Relaxed point defects in Cd2ZnSe3 (Imm2)

Each is one defect in a periodic cell, named by the atoms that it adds and removes. Nearby atoms may have rearranged, and its site needn't be the most stable one. Unless it was free, the lattice is the bulk crystal's, which may come from another functional.

As in place of one Se atom (AsCd16Se23Zn8, charge +2, atomic moments summing to 0.6 μB), relaxed in r2SCAN:
48
Lattice="8.4082 0 -6.0014 -8.4082 0 -6.0014 0 12.6739 0" pbc="T T T"
Zn -0.041 0.001 -11.937
Se -2.1 4.305 -10.444
Se -2.101 8.372 -10.445
Zn 2.24 6.34 -9.509
Zn -2.669 6.339 -9.385
Cd -2.127 2.045 -9.002
Cd 2.111 2.013 -9.006
Cd -2.128 10.63 -9.001
Cd 2.108 10.664 -9.006
Se -4.237 6.338 -7.603
Se 0 1.943 -7.452
Se -0.002 10.729 -7.451
Se -4.188 1.954 -7.393
Se 4.217 1.995 -7.44
Se -4.19 10.722 -7.392
Se 4.215 10.68 -7.439
Se 3.365 6.339 -7.278
As 0.938 6.336 -7.211
Cd -4.166 4.19 -6.076
Cd -4.167 8.485 -6.077
Zn -0.002 -0.001 -5.979
Zn 4.207 0 -6.016
Cd 0.163 4.08 -6.013
Cd 0.161 8.59 -6.014
Zn -4.175 0.001 -5.946
Cd 4.088 4.067 -5.886
Cd 4.086 8.61 -5.885
Se -6.309 0.001 -4.691
Se -2.083 0.001 -4.651
Se 2.108 0.001 -4.693
Se 6.271 0 -4.656
Se -6.306 4.228 -4.507
Se -2.044 4.29 -4.498
Se -2.046 8.388 -4.497
Se -6.308 8.451 -4.509
Se 2.088 4.25 -4.196
Se 2.086 8.426 -4.195
Zn -1.524 6.339 -3.445
Cd -2.073 2.063 -3.015
Cd -2.075 10.614 -3.013
Cd 2.089 1.943 -2.919
Zn 2.102 6.338 -2.937
Cd 2.088 10.734 -2.92
Se 0.01 6.338 -1.626
Se -0.031 1.954 -1.383
Se -0.032 10.722 -1.384
Cd -0.021 4.205 -0.092
Cd -0.022 8.472 -0.094

As in place of one Se atom (AsCd32Se47Zn16, charge -1), relaxed in r2SCAN:
96
Lattice="8.4082 0 -12.0028 8.4082 0 12.0028 8.4082 -12.6739 0" pbc="T T T"
Se 14.691 -8.345 -10.441
Se 10.506 -4.33 -10.421
Cd 14.737 -10.576 -9.018
Zn 10.513 -6.336 -9.003
Cd 10.517 -2.07 -9.017
Se 12.611 -6.336 -7.698
Se 12.62 -10.66 -7.415
Se 16.815 -10.682 -7.4
Se 8.408 -2.022 -7.418
Se 12.62 -2.012 -7.415
Cd 16.815 -8.305 -6.095
Cd 12.636 -8.385 -6.019
Cd 8.408 -4.271 -6.011
Cd 12.637 -4.286 -6.018
Zn 8.407 -0.006 -6.019
Se 6.306 -0.008 -4.678
Se 10.508 -0.008 -4.679
Se 14.724 -8.355 -4.405
Se 18.906 -8.355 -4.406
Se 10.516 -8.34 -4.417
Se 6.299 -4.333 -4.417
Se 10.516 -4.332 -4.417
Se 14.726 -4.317 -4.405
Cd 10.51 -10.597 -3.016
Cd 14.715 -10.602 -3.021
Cd 18.916 -10.601 -3.022
Zn 6.309 -6.336 -3.001
Zn 10.506 -6.336 -3.001
Zn 14.708 -6.336 -3.022
Cd 6.304 -2.075 -3.017
Cd 10.511 -2.074 -3.017
Cd 14.716 -2.07 -3.021
Se 8.407 -6.336 -1.669
Se 12.614 -6.336 -1.679
Se 16.815 -6.336 -1.68
Se 8.407 -10.666 -1.415
Se 12.614 -10.681 -1.418
Se 16.816 -10.677 -1.411
Se 21.017 -10.68 -1.417
Se 4.201 -1.992 -1.418
Se 8.408 -2.006 -1.416
Se 12.615 -1.992 -1.418
Se 16.816 -1.995 -1.411
Zn 8.408 -12.668 0
Cd 8.407 -8.409 0.006
Cd 12.616 -8.415 -0.032
Cd 16.816 -8.408 -0.023
Cd 21.016 -8.415 -0.031
Cd 4.2 -4.257 -0.032
Cd 8.408 -4.263 0.006
Cd 12.616 -4.257 -0.032
Cd 16.816 -4.264 -0.023
Zn 4.204 0.001 0.003
Zn 8.408 -0.004 0
Zn 12.612 0.001 0.003
Se 10.51 -12.669 1.332
Se 23.122 -12.668 1.332
Se 6.306 -0.003 1.332
Se 10.509 -0.003 1.332
Se 10.532 -8.346 1.56
Se 14.717 -8.342 1.582
Se 18.914 -8.342 1.582
Se 6.283 -4.327 1.561
Se 10.532 -4.326 1.56
Se 14.717 -4.33 1.582
Cd 10.486 -10.576 2.986
Cd 14.706 -10.602 2.986
Cd 18.925 -10.602 2.986
Zn 6.387 -6.335 3.025
Zn 10.427 -6.336 3.022
Zn 14.711 -6.336 3.001
Cd 6.33 -2.096 2.985
Cd 10.486 -2.095 2.986
Cd 14.707 -2.07 2.986
As 8.408 -6.336 4.291
Se 12.611 -6.336 4.303
Se 16.816 -6.336 4.322
Se 12.603 -10.66 4.588
Se 16.816 -10.65 4.584
Se 8.408 -1.99 4.603
Se 12.604 -2.012 4.587
Cd 8.408 -4.368 5.908
Zn 16.815 -12.666 5.984
Cd 12.586 -8.385 5.983
Cd 16.815 -8.401 5.991
Cd 12.587 -4.287 5.983
Zn 4.203 0.001 5.99
Zn 12.611 0.001 5.99
Se 14.714 -12.664 7.325
Se 18.917 -12.664 7.324
Se 14.706 -8.34 7.585
Se 10.498 -4.317 7.597
Cd 14.712 -10.597 8.987
Zn 10.514 -6.336 8.981
Cd 10.508 -2.07 8.981
Se 12.609 -6.336 10.323

As in place of one Se atom (AsCd32Se47Zn16, atomic moments summing to 0.6 μB), relaxed in r2SCAN:
96
Lattice="8.4082 0 -12.0028 8.4082 0 12.0028 8.4082 -12.6739 0" pbc="T T T"
Zn 8.408 0 -11.998
Se 14.703 -8.323 -10.38
Se 10.508 -4.33 -10.407
Cd 14.704 -10.601 -9.019
Cd 10.51 -2.073 -9.004
Zn 14.691 -6.336 -8.891
Se 12.562 -6.337 -7.647
Se 12.611 -10.665 -7.4
Se 16.816 -10.738 -7.431
Se 8.408 -2.033 -7.403
Se 12.612 -2.008 -7.4
Cd 16.818 -8.444 -6.124
Cd 12.61 -8.413 -5.987
Cd 8.408 -4.278 -5.997
Cd 12.61 -4.26 -5.987
Zn 4.204 0 -5.997
Zn 8.408 -0.032 -5.995
Zn 12.612 0 -5.997
Se 6.307 -0.004 -4.659
Se 10.509 -0.004 -4.66
Se 10.505 -8.347 -4.388
Se 14.743 -8.345 -4.428
Se 18.89 -8.346 -4.427
Se 6.312 -4.327 -4.388
Se 10.505 -4.327 -4.388
Se 14.743 -4.329 -4.429
Cd 10.504 -10.606 -2.989
Cd 14.716 -10.592 -3.013
Cd 18.917 -10.593 -3.012
Zn 6.307 -6.337 -2.989
Zn 10.509 -6.337 -2.989
Zn 14.729 -6.337 -3.02
Cd 6.313 -2.067 -2.989
Cd 10.504 -2.067 -2.989
Cd 14.717 -2.081 -3.013
Se 12.625 -6.337 -1.675
Se 16.816 -6.337 -1.667
Se 8.408 -6.337 -1.649
Se 8.408 -10.654 -1.377
Se 12.615 -10.66 -1.4
Se 16.816 -10.668 -1.405
Se 21.018 -10.662 -1.4
Se 4.201 -2.011 -1.4
Se 8.408 -2.019 -1.377
Se 12.616 -2.013 -1.4
Se 16.817 -2.005 -1.405
Cd 8.407 -8.395 0.036
Cd 12.61 -8.399 0.001
Cd 16.816 -8.408 -0.009
Cd 21.023 -8.399 -0.001
Cd 4.207 -4.274 -0.001
Cd 8.407 -4.278 0.035
Cd 12.611 -4.274 0
Cd 16.817 -4.266 -0.008
Zn 4.204 0.001 0
Zn 8.408 0.001 0.005
Zn 12.612 0 0
Se 14.711 -12.667 1.331
Se 18.922 -12.667 1.331
Se 2.105 -0.005 1.331
Se 14.711 -0.006 1.331
Se 10.519 -8.322 1.625
Se 14.717 -8.343 1.596
Se 18.916 -8.343 1.596
Se 6.295 -4.35 1.623
Se 10.52 -4.351 1.624
Se 14.717 -4.33 1.596
Cd 10.52 -10.601 2.985
Cd 14.714 -10.6 2.999
Cd 18.919 -10.599 2.998
Zn 14.728 -6.337 3
Zn 18.905 -6.337 2.999
Cd 6.296 -2.072 2.984
Cd 10.52 -2.071 2.985
Cd 14.715 -2.073 2.999
Zn 10.534 -6.335 3.114
As 8.406 -6.337 4.334
Se 16.816 -6.337 4.335
Se 12.662 -6.336 4.357
Se 12.613 -10.665 4.603
Se 16.817 -10.641 4.599
Se 12.613 -2.008 4.603
Se 8.408 -1.935 4.571
Cd 8.41 -4.229 5.879
Zn 16.817 -12.641 6.008
Cd 12.614 -8.413 6.017
Cd 16.816 -8.395 6.005
Cd 12.615 -4.26 6.018
Se 14.715 -12.669 7.343
Se 18.917 -12.669 7.343
Se 14.72 -8.347 7.615
Se 10.482 -4.327 7.576
Cd 14.721 -10.606 9.014
Zn 10.496 -6.337 8.982
Cd 10.51 -2.08 8.991
Se 12.599 -6.337 10.327

One interstitial H atom (Cd16HSe24Zn8, charge +1), loosely relaxed in r2SCAN:
49
Lattice="8.4082 0 -6.0014 -8.4082 0 -6.0014 0 12.6739 0" pbc="T T T"
Zn 0.004 0 -11.99
Se -2.1 4.324 -10.398
Se 2.1 4.308 -10.39
Se -2.095 8.344 -10.393
Se 2.105 8.377 -10.395
Zn 2.782 6.345 -9.374
Zn -2.342 6.331 -9.064
Cd 2.134 2.034 -8.984
Cd -2.105 2.059 -9.017
Cd -2.103 10.613 -9.018
Cd 2.139 10.647 -8.984
H 0.683 6.295 -8.404
Se -4.306 6.336 -7.619
Se 4.347 6.34 -7.593
Se -4.199 1.981 -7.416
Se 0.004 1.977 -7.427
Se 4.223 1.974 -7.397
Se -0.417 6.326 -7.411
Se -4.197 10.695 -7.418
Se 0.007 10.693 -7.428
Se 4.23 10.696 -7.4
Zn -4.19 0.001 -5.984
Cd -4.206 4.204 -6.037
Cd 4.217 4.196 -6.011
Cd -4.201 8.471 -6.041
Cd 4.224 8.48 -6.005
Zn 0.004 12.672 -5.985
Zn 4.204 12.67 -5.96
Cd -0.013 4.094 -5.902
Cd 0.002 8.567 -5.918
Se -6.296 0.003 -4.666
Se 6.317 -0.001 -4.661
Se -2.091 12.671 -4.657
Se 2.096 12.672 -4.653
Se -2.141 4.313 -4.375
Se 2.123 4.322 -4.41
Se 2.127 8.348 -4.409
Se -2.129 8.352 -4.387
Cd -2.079 2.046 -2.988
Cd 2.1 2.064 -3.003
Zn -2.014 6.336 -3.007
Zn 2.079 6.334 -3.028
Cd -2.075 10.615 -2.996
Cd 2.099 10.606 -3.002
Se 0.032 6.337 -1.659
Se 0.016 2.013 -1.381
Se 0.015 10.66 -1.381
Cd -0.015 4.277 -0.02
Cd -0.013 8.398 -0.019

One interstitial H atom (Cd16HSe24Zn8, charge -1), loosely relaxed in r2SCAN:
49
Lattice="8.4082 0 -6.0014 -8.4082 0 -6.0014 0 12.6739 0" pbc="T T T"
Cd 0.006 4.291 -11.965
Se -2.114 4.345 -10.382
Se 2.147 4.383 -10.423
Se 2.064 8.341 -10.425
Se -2.072 8.368 -10.383
Cd 2.249 10.65 -9.096
Cd 2.09 2.151 -9.012
Zn -2.109 6.359 -8.987
Zn 2.104 6.367 -9.003
Cd -2.034 10.656 -9.016
Cd -2.204 2.116 -8.915
Se 0.007 6.347 -7.653
Se -4.202 6.34 -7.646
Se 4.209 6.391 -7.648
Se -4.203 10.628 -7.511
Se 4.205 2.036 -7.406
Se -0.002 2.082 -7.413
Se 0.085 10.713 -7.435
Se -4.204 1.825 -7.269
Se 4.206 10.695 -7.279
Cd -4.202 4.161 -6.117
Cd 0.017 8.463 -6.053
Zn 0.067 0.062 -6.033
Zn 8.343 0.063 -6.032
Cd -0.002 4.293 -5.964
Cd 4.206 4.296 -6.019
Cd -4.202 8.448 -5.992
Zn 4.205 0.05 -5.943
Cd 4.206 8.438 -5.939
Zn -4.202 11.973 -5.462
Se -6.451 0.111 -4.656
Se -1.956 0.112 -4.655
Se 2.11 0.078 -4.634
Se 6.299 0.078 -4.634
Se 2.118 4.346 -4.381
Se -2.143 4.38 -4.423
Se -2.059 8.341 -4.424
Se 2.076 8.369 -4.381
H -4.205 10.741 -4.378
Cd -2.245 10.65 -3.095
Cd -2.09 2.151 -3.01
Zn -2.096 6.366 -3.005
Zn 2.114 6.36 -2.985
Cd 2.035 10.656 -3.014
Cd 2.204 2.116 -2.915
Se -0.002 6.346 -1.652
Se 0.002 2.082 -1.413
Se -0.083 10.714 -1.431
Cd -0.013 8.462 -0.05

One interstitial H atom (Cd16HSe24Zn8, atomic moments summing to 0.6 μB), relaxed in r2SCAN:
49
Lattice="8.4082 0 -6.0014 -8.4082 0 -6.0014 0 12.6739 0" pbc="T T T"
Se -2.086 4.322 -10.413
Se 2.158 4.317 -10.449
Se -2.087 8.344 -10.412
Zn 2.42 6.353 -9.114
Cd -2.084 2.061 -9.034
Cd 2.126 2.092 -9.031
Zn -2.27 6.332 -9.047
Cd -2.083 10.608 -9.038
Cd 2.121 10.586 -9.031
H 1.085 6.358 -8.146
Se -4.313 6.334 -7.68
Se 4.364 6.333 -7.631
Se -4.184 1.99 -7.435
Se 0.016 1.988 -7.428
Se 4.192 1.98 -7.388
Se -4.184 10.686 -7.44
Se 0.012 10.67 -7.427
Se 4.187 10.684 -7.387
Se -0.561 6.332 -7.307
Cd -4.166 4.242 -6.061
Cd -4.162 8.433 -6.072
Zn -4.198 -0.001 -6.009
Cd 4.227 4.238 -6.029
Cd -8.381 4.276 -6.006
Cd -8.388 8.394 -6.013
Cd 4.226 8.425 -6.027
Zn -8.377 12.672 -6.012
Zn 0.006 12.665 -6.012
Zn 4.185 12.668 -5.969
Cd -0.061 4.143 -5.924
Cd -0.069 8.52 -5.917
Se -6.29 0.001 -4.664
Se -2.096 12.67 -4.67
Se 6.325 12.672 -4.689
Se 2.085 12.67 -4.648
Se -6.25 8.37 -4.463
Se 2.108 4.321 -4.441
Se 2.106 8.346 -4.442
Se -2.154 4.281 -4.335
Se -2.161 8.387 -4.334
Cd -2.104 2.027 -2.966
Cd 2.108 2.085 -3.016
Zn -2.021 6.332 -3.011
Zn 2.064 6.334 -3.05
Cd -2.112 10.64 -2.967
Cd 2.104 10.58 -3.016
Se 0.033 6.333 -1.666
Se 0.019 2.015 -1.395
Se 0.014 10.657 -1.398

One interstitial H atom (Cd16HSe24Zn8, charge +1), loosely relaxed in r2SCAN+rVV10:
49
Lattice="8.358 0 -5.9759 -8.358 0 -5.9759 0 12.61 0" pbc="T T T"
Zn 0.002 0 -11.946
Se -2.091 4.303 -10.352
Se 2.079 4.29 -10.339
Se -2.082 8.301 -10.346
Se 2.086 8.339 -10.346
Zn 2.76 6.317 -9.319
Cd -2.097 2.049 -8.981
Zn -2.319 6.299 -9.018
Cd -2.094 10.559 -8.981
Cd 2.121 2.025 -8.949
Cd 2.127 10.597 -8.948
H 0.697 6.246 -8.389
Se -4.275 6.305 -7.579
Se 4.325 6.309 -7.55
Se -4.176 1.968 -7.381
Se 0.002 1.966 -7.397
Se 4.199 1.96 -7.368
Se -0.399 6.289 -7.384
Se -4.175 10.646 -7.384
Se 0.006 10.639 -7.399
Se 4.206 10.647 -7.369
Cd -4.189 4.183 -6.008
Cd 4.189 4.171 -5.988
Cd -4.181 8.431 -6.013
Cd 4.199 8.442 -5.979
Zn 0.005 12.607 -5.966
Zn -4.163 0.002 -5.948
Cd -0.014 4.073 -5.879
Cd 0.008 8.518 -5.902
Zn 4.177 12.608 -5.929
Se -6.263 0.005 -4.65
Se 6.279 -0.001 -4.643
Se -2.074 12.607 -4.637
Se 2.082 12.607 -4.634
Se -2.132 4.295 -4.356
Se 2.11 4.304 -4.388
Se -2.115 8.304 -4.373
Se 2.115 8.303 -4.387
Cd -2.067 2.039 -2.98
Cd 2.088 2.055 -2.994
Zn -2.001 6.305 -2.989
Zn 2.073 6.303 -3.007
Cd -2.064 10.557 -2.99
Cd 2.086 10.552 -2.992
Se 0.034 6.305 -1.65
Se 0.015 2.003 -1.377
Se 0.012 10.606 -1.377
Cd -0.02 4.255 -0.021
Cd -0.015 8.356 -0.021

One interstitial H atom (Cd16HSe24Zn8, atomic moments summing to 0.6 μB), relaxed in r2SCAN+rVV10:
49
Lattice="8.358 0 -5.9759 -8.358 0 -5.9759 0 12.61 0" pbc="T T T"
Se -2.08 4.297 -10.366
Se 2.138 4.305 -10.391
Se -2.08 8.3 -10.366
Zn 2.417 6.334 -9.073
Cd -2.073 2.05 -8.994
Cd 2.117 2.078 -9
Zn -2.266 6.298 -9.009
Cd 2.114 10.531 -8.996
Cd -2.065 10.553 -9.004
H 1.085 6.37 -8.09
Se -4.297 6.297 -7.648
Se 4.349 6.296 -7.594
Se -4.159 1.978 -7.4
Se 0.02 1.974 -7.401
Se 4.169 1.965 -7.359
Se -4.155 10.636 -7.412
Se 0.017 10.616 -7.395
Se -0.574 6.296 -7.267
Se 4.163 10.634 -7.35
Cd -4.132 8.388 -6.058
Cd -4.148 4.221 -6.031
Cd 4.201 4.21 -6.009
Cd -8.335 4.251 -5.976
Cd 4.198 8.38 -6.007
Zn -8.33 12.609 -5.988
Zn -4.168 12.607 -5.978
Zn 0.016 12.602 -5.989
Cd -0.056 4.113 -5.904
Cd -0.077 8.477 -5.89
Zn 4.164 12.607 -5.934
Se 6.288 -0.001 -4.667
Se -2.075 12.606 -4.656
Se -6.252 12.608 -4.649
Se 2.076 12.606 -4.625
Se -6.212 8.331 -4.453
Se 2.097 4.299 -4.424
Se 2.09 8.298 -4.427
Se -2.14 4.255 -4.32
Se -2.155 8.346 -4.308
Cd -2.091 2.016 -2.959
Cd 2.096 2.077 -3.005
Zn -2.005 6.295 -3.002
Zn 2.042 6.301 -3.038
Cd 2.094 10.52 -3.009
Cd -2.099 10.593 -2.954
Se 0.03 6.298 -1.656
Se 0.018 2.005 -1.389
Se 0.016 10.604 -1.392
Cd 0.013 8.353 -0.014

One interstitial H atom (Cd32HSe48Zn16, charge -1), relaxed in r2SCAN+rVV10:
97
Lattice="8.358 0 -11.9518 8.358 0 11.9518 8.358 -12.61 0" pbc="T T T"
Se 14.625 -8.332 -10.375
Se 10.424 -4.365 -10.38
Cd 10.607 -2.045 -9.082
Cd 14.629 -10.573 -8.98
Zn 14.635 -6.334 -8.972
Se 12.537 -6.333 -7.647
Se 12.537 -10.631 -7.38
Se 16.704 -10.618 -7.365
Se 8.442 -2.013 -7.435
Se 12.537 -2.023 -7.267
Zn 20.895 -12.608 -5.952
Cd 12.537 -8.385 -5.979
Cd 16.692 -8.38 -5.965
Cd 12.538 -4.293 -5.963
Cd 8.366 -4.236 -6.031
Zn 8.359 -0.042 -6.011
Se 6.28 0 -4.674
Se 10.436 -0.001 -4.652
Se 10.462 -8.351 -4.364
Se 14.612 -8.351 -4.364
Se 18.811 -8.297 -4.407
Se 6.285 -4.329 -4.414
Se 10.431 -4.348 -4.389
Se 14.643 -4.349 -4.388
Cd 18.803 -10.541 -3.016
Zn 10.455 -6.343 -2.99
Zn 14.618 -6.343 -2.99
Cd 6.294 -2.067 -3.039
Cd 10.449 -2.083 -3.025
Cd 14.625 -2.083 -3.025
Cd 10.561 -10.597 -2.928
Cd 14.512 -10.597 -2.928
Se 12.537 -6.356 -1.656
Se 8.36 -6.328 -1.671
Se 16.714 -6.328 -1.671
Se 4.18 -2.068 -1.505
Se 8.36 -10.603 -1.445
Se 16.714 -10.604 -1.446
Se 20.895 -10.636 -1.415
Se 8.366 -2.004 -1.411
Se 12.537 -2.027 -1.417
Se 16.708 -2.004 -1.411
Se 12.536 -10.869 -1.266
Cd 12.537 -8.538 -0.126
Zn 16.776 -12.589 -0.041
Zn 25.012 -12.589 -0.04
Cd 8.37 -8.391 -0.008
Cd 16.704 -8.391 -0.008
Cd 20.895 -8.382 -0.029
Cd 8.367 -4.26 -0.024
Cd 12.537 -4.285 -0.022
Cd 16.708 -4.26 -0.024
Cd 4.18 -4.235 -0.001
Zn 12.536 -0.024 -0.01
Zn 4.178 -0.722 0.539
Se 10.306 -12.516 1.324
Se 14.766 -12.515 1.323
Se 10.472 -0.021 1.319
Se 14.6 -0.021 1.319
Se 10.482 -8.288 1.55
Se 14.591 -8.287 1.549
Se 18.807 -8.333 1.577
Se 6.293 -4.365 1.572
Se 10.451 -4.309 1.585
Se 14.623 -4.309 1.584
H 4.18 -1.995 1.629
Cd 6.109 -2.044 2.869
Cd 18.803 -10.573 2.972
Cd 10.428 -10.502 2.98
Cd 14.646 -10.501 2.98
Zn 10.448 -6.317 2.97
Zn 14.625 -6.317 2.969
Zn 18.797 -6.334 2.979
Cd 10.41 -2.071 2.996
Cd 14.665 -2.071 2.996
Se 8.362 -6.337 4.309
Se 12.537 -6.308 4.299
Se 16.711 -6.336 4.308
Se 8.274 -2.013 4.516
Se 12.537 -10.629 4.562
Se 16.728 -10.618 4.587
Se 12.537 -2.007 4.558
Cd 12.537 -8.373 5.942
Cd 8.351 -4.236 5.921
Zn 8.357 -0.041 5.94
Cd 16.74 -8.379 5.986
Cd 12.537 -4.249 5.959
Zn 12.537 -0.02 5.978
Se 6.28 -0.001 7.3
Se 10.436 -0.001 7.278
Se 14.621 -8.298 7.545
Se 10.432 -4.329 7.537
Cd 14.628 -10.541 8.936
Cd 10.423 -2.067 8.914
Zn 10.45 -6.311 8.964
Zn 14.624 -6.311 8.963
Se 12.537 -6.322 10.283

One interstitial Li atom (Cd32LiSe48Zn16, charge +1), relaxed in r2SCAN+rVV10:
97
Lattice="8.358 0 -11.9518 8.358 0 11.9518 8.358 -12.61 0" pbc="T T T"
Se 14.625 -8.311 -10.355
Se 10.458 -4.288 -10.346
Cd 14.632 -10.557 -8.959
Cd 10.35 -1.957 -8.965
Li 12.535 -4.152 -8.927
Se 12.535 -6.307 -7.604
Se 12.537 -10.609 -7.37
Se 16.717 -10.613 -7.363
Se 12.537 -2.063 -7.403
Se 8.32 -1.995 -7.344
Zn 12.536 -12.606 -5.967
Zn 16.709 -12.598 -5.957
Cd 16.724 -8.372 -5.972
Cd 8.341 -4.252 -5.971
Zn 12.539 -0.014 -5.969
Cd 12.536 -8.425 -5.911
Cd 12.536 -4.269 -5.83
Se 10.454 -0.018 -4.655
Se 14.623 -12.598 -4.642
Se 10.431 -8.288 -4.367
Se 14.642 -8.289 -4.367
Se 18.812 -8.306 -4.382
Se 6.261 -4.308 -4.371
Se 10.405 -4.303 -4.339
Se 14.669 -4.302 -4.34
Cd 18.817 -10.558 -3.004
Cd 10.445 -10.545 -2.985
Cd 14.63 -10.546 -2.985
Zn 6.272 -6.311 -2.989
Zn 18.804 -6.311 -2.988
Cd 6.271 -2.051 -3.004
Cd 10.444 -2.042 -2.964
Cd 14.631 -2.043 -2.964
Zn 10.441 -6.307 -2.948
Zn 14.632 -6.307 -2.95
Se 8.344 -6.312 -1.64
Se 12.537 -6.299 -1.644
Se 16.73 -6.312 -1.641
Se 8.346 -10.613 -1.404
Se 12.537 -10.603 -1.393
Se 16.728 -10.614 -1.404
Se 20.895 -10.62 -1.397
Se 4.179 -1.968 -1.404
Se 8.342 -1.988 -1.384
Se 12.537 -1.997 -1.38
Se 16.732 -1.985 -1.383
Cd 4.18 -4.241 -0.104
Zn 12.533 -12.591 0.004
Zn 16.728 -12.597 0.003
Zn 20.894 -12.607 0.009
Zn 25.057 -12.593 0.005
Cd 8.36 -8.381 0.001
Cd 12.538 -8.362 0.004
Cd 16.713 -8.382 0
Cd 20.895 -8.384 -0.001
Cd 8.405 -4.238 -0.03
Cd 12.536 -4.242 0.007
Cd 16.668 -4.237 -0.033
Se 10.44 -12.567 1.318
Se 14.629 -12.567 1.317
Se 18.807 -12.605 1.333
Se 22.98 -12.603 1.334
Se 10.446 -8.294 1.594
Se 14.629 -8.292 1.594
Se 18.806 -8.31 1.597
Se 6.258 -4.29 1.609
Se 10.444 -4.305 1.608
Se 14.629 -4.303 1.607
Cd 18.8 -10.557 2.993
Cd 10.445 -10.523 2.996
Cd 14.63 -10.522 2.995
Zn 6.319 -6.348 3.002
Zn 10.456 -6.308 2.996
Zn 14.616 -6.304 2.995
Zn 18.752 -6.345 2.998
Cd 6.367 -1.957 2.986
Cd 10.47 -2.049 2.98
Cd 14.605 -2.048 2.981
Se 8.372 -6.307 4.33
Se 12.536 -6.313 4.323
Se 16.701 -6.306 4.329
Se 12.538 -10.638 4.582
Se 16.716 -10.614 4.589
Se 8.397 -1.996 4.607
Se 12.538 -1.996 4.595
Zn 16.72 -12.6 5.995
Cd 12.537 -8.38 5.968
Cd 16.708 -8.373 5.978
Cd 8.375 -4.251 5.981
Cd 12.537 -4.252 5.972
Se 18.807 -12.597 7.31
Se 6.263 -0.018 7.299
Se 14.621 -8.306 7.57
Se 10.456 -4.308 7.581
Cd 14.616 -10.558 8.948
Cd 10.445 -2.05 8.948
Se 12.538 -6.334 10.286

One interstitial Na atom (Cd32NaSe48Zn16, charge +1), relaxed in r2SCAN+rVV10:
97
Lattice="8.358 0 -11.9518 8.358 0 11.9518 8.358 -12.61 0" pbc="T T T"
Zn 16.727 -12.605 -11.889
Se 10.448 -4.503 -10.478
Se 14.618 -8.3 -10.332
Cd 10.45 -2.348 -9.123
Cd 14.611 -10.552 -8.957
Zn 14.626 -6.303 -8.939
Se 12.54 -6.297 -7.609
Na 18.807 -12.607 -7.503
Se 12.538 -10.612 -7.353
Se 16.74 -10.615 -7.37
Se 8.384 -1.988 -7.372
Se 12.512 -1.99 -7.372
Cd 12.527 -8.366 -5.967
Cd 8.357 -4.242 -5.95
Zn 16.556 -12.608 -5.854
Cd 16.714 -8.36 -5.947
Cd 12.54 -4.243 -5.949
Se 14.545 -12.608 -4.566
Se 18.806 -12.609 -4.625
Se 10.447 -8.295 -4.365
Se 14.615 -8.313 -4.373
Se 18.806 -8.31 -4.367
Se 6.259 -4.292 -4.375
Se 10.448 -4.295 -4.367
Se 14.637 -4.292 -4.374
Cd 10.449 -10.538 -2.979
Cd 18.805 -10.537 -2.958
Zn 10.445 -6.297 -2.976
Zn 14.625 -6.303 -2.997
Zn 18.806 -6.308 -2.975
Cd 10.448 -2.07 -2.957
Cd 14.619 -10.519 -2.929
Cd 6.26 -2.087 -2.928
Cd 14.636 -2.086 -2.928
Se 8.347 -6.268 -1.67
Se 12.546 -6.269 -1.67
Se 16.705 -6.336 -1.67
Se 16.719 -10.617 -1.369
Se 20.892 -10.617 -1.369
Se 8.361 -1.988 -1.369
Se 12.535 -1.988 -1.369
Se 8.38 -10.618 -1.35
Se 12.517 -10.621 -1.349
Se 4.158 -1.987 -1.349
Se 16.738 -1.984 -1.348
Zn 16.72 -12.608 0.032
Zn 20.891 -12.608 0.033
Cd 16.723 -8.368 0.016
Cd 20.888 -8.369 0.016
Cd 8.285 -8.331 -0.045
Cd 12.611 -8.332 -0.045
Cd 4.253 -4.275 -0.045
Cd 16.643 -4.274 -0.046
Cd 8.365 -4.237 0.017
Cd 12.531 -4.237 0.016
Zn 4.169 0 0.063
Se 18.806 -12.607 1.345
Se 14.631 -12.608 1.351
Se 22.98 -12.607 1.351
Se 10.448 -12.604 1.452
Se 10.448 -8.101 1.474
Se 14.635 -8.3 1.619
Se 18.806 -8.34 1.614
Se 6.277 -4.305 1.62
Se 10.448 -4.262 1.613
Se 14.619 -4.305 1.619
Cd 10.447 -10.25 2.838
Cd 14.641 -10.552 2.994
Cd 18.806 -10.571 3.004
Zn 18.807 -6.377 3.046
Zn 14.626 -6.303 3.013
Zn 10.445 -6.226 3.045
Cd 6.284 -2.052 2.995
Cd 14.614 -2.053 2.994
Cd 10.448 -2.032 3.004
Se 8.355 -6.308 4.343
Se 12.538 -6.308 4.341
Se 16.715 -6.297 4.341
Se 12.513 -10.616 4.582
Se 16.715 -10.612 4.598
Se 8.358 -1.993 4.598
Se 12.539 -1.995 4.598
Zn 16.751 -12.607 5.981
Cd 12.54 -8.36 6.004
Cd 16.727 -8.366 5.983
Cd 8.369 -4.239 5.985
Cd 12.528 -4.24 5.984
Zn 12.503 0.001 5.98
Zn 4.342 0.001 6.097
Se 18.806 -12.608 7.331
Se 14.71 -12.608 7.387
Se 14.638 -8.313 7.578
Se 10.448 -4.31 7.588
Cd 14.635 -10.518 9.024
Zn 14.626 -6.303 8.953
Cd 10.448 -2.068 8.973
Se 12.548 -6.337 10.281
